Relaxed structures: Fm-3m Ag(110) on P21/m HfS3(001)

3 cells of Ag(110) on 2 of HfS3(001), with [1-1-2] along [100]; the film is strained by +1.9% and +1.6% in the plane and −1.1% along its normal. The learned potential PET-MAD placed the film on the substrate, for up to three pairs of terminations. DFT then relaxed up to 6 Å on each side of the interface, with the rest of the substrate held and the rest of the film rigid, and the same atoms of each slab alone.

The interface (Ag24Hf12S36), relaxed in r2SCAN+rVV10:
72
Lattice="0 5.0957 0 -7.1818 0 0 0 0 50.4" pbc="T T F"
S -6.289 1.917 7.339
S -2.698 1.917 7.339
S -6.282 4.937 7.33
S -2.692 4.937 7.33
Hf -4.49 0.877 8.888
Hf -0.899 0.877 8.888
S -4.49 3.425 9.789
S -0.899 3.425 9.789
S -6.285 0.874 10.737
S -2.694 0.874 10.737
Hf -6.284 3.424 11.634
Hf -2.693 3.424 11.634
S -4.489 2.38 13.179
S -0.898 2.38 13.179
S -4.489 4.452 13.195
S -0.898 4.452 13.195
S -6.284 1.025 16.237
S -2.693 1.025 16.237
S -6.284 3.098 16.253
S -2.693 3.098 16.253
Hf -4.489 2.054 17.798
Hf -0.898 2.054 17.798
S -4.489 4.603 18.699
S -0.898 4.603 18.699
S -6.284 2.053 19.651
S -2.693 2.053 19.651
Hf -6.284 4.602 20.553
Hf -2.693 4.602 20.553
S -4.489 0.535 22.113
S -0.898 0.535 22.113
S -4.489 3.558 22.098
S -0.898 3.558 22.098
S -6.284 2.203 25.156
S -2.693 2.203 25.156
S -6.284 4.276 25.171
S -2.693 4.276 25.171
Hf -4.489 3.232 26.716
Hf -0.898 3.232 26.716
S -0.897 0.685 27.613
S -4.488 0.685 27.675
S -6.277 3.229 28.56
S -2.699 3.236 28.561
Hf -6.36 0.681 29.509
Hf -2.615 0.689 29.509
S -0.904 1.976 30.937
S -0.888 4.489 30.938
S -4.498 1.722 31.039
S -4.477 4.746 31.041
Ag -2.032 1.574 33.255
Ag -4.473 3.22 33.305
Ag -6.915 4.865 33.254
Ag -4.473 0.672 34.616
Ag -6.848 2.352 34.629
Ag -2.097 4.088 34.629
Ag -2.083 1.527 36.032
Ag -6.862 4.912 36.031
Ag -4.472 3.22 36.066
Ag -4.473 0.672 37.474
Ag -6.876 2.365 37.466
Ag -2.069 4.075 37.467
Ag -2.079 1.522 38.889
Ag -4.473 3.22 38.889
Ag -6.867 4.919 38.889
Ag -4.471 0.671 40.286
Ag -6.865 2.369 40.286
Ag -2.077 4.068 40.286
Ag -2.077 1.518 41.782
Ag -4.471 3.217 41.782
Ag -6.865 4.915 41.782
Ag -4.474 0.668 43.06
Ag -6.868 2.367 43.06
Ag -2.08 4.065 43.06

The strained slab of Fm-3m Ag(110) alone (Ag24), relaxed in r2SCAN+rVV10:
24
Lattice="0 5.0957 0 -7.1818 0 0 0 0 23.04" pbc="T T F"
Ag -2.082 1.527 6.633
Ag -4.473 3.222 6.632
Ag -6.87 4.922 6.632
Ag -4.474 0.673 7.907
Ag -6.867 2.374 7.907
Ag -2.079 4.074 7.91
Ag -2.079 1.522 9.413
Ag -4.473 3.222 9.412
Ag -6.866 4.922 9.412
Ag -4.474 0.675 10.799
Ag -6.868 2.375 10.799
Ag -2.08 4.071 10.799
Ag -2.08 1.525 12.238
Ag -4.474 3.223 12.238
Ag -6.868 4.922 12.238
Ag -4.472 0.674 13.635
Ag -6.866 2.373 13.635
Ag -2.078 4.071 13.635
Ag -2.079 1.521 15.13
Ag -4.473 3.22 15.13
Ag -6.866 4.918 15.13
Ag -4.475 0.671 16.408
Ag -6.869 2.37 16.408
Ag -2.081 4.068 16.408
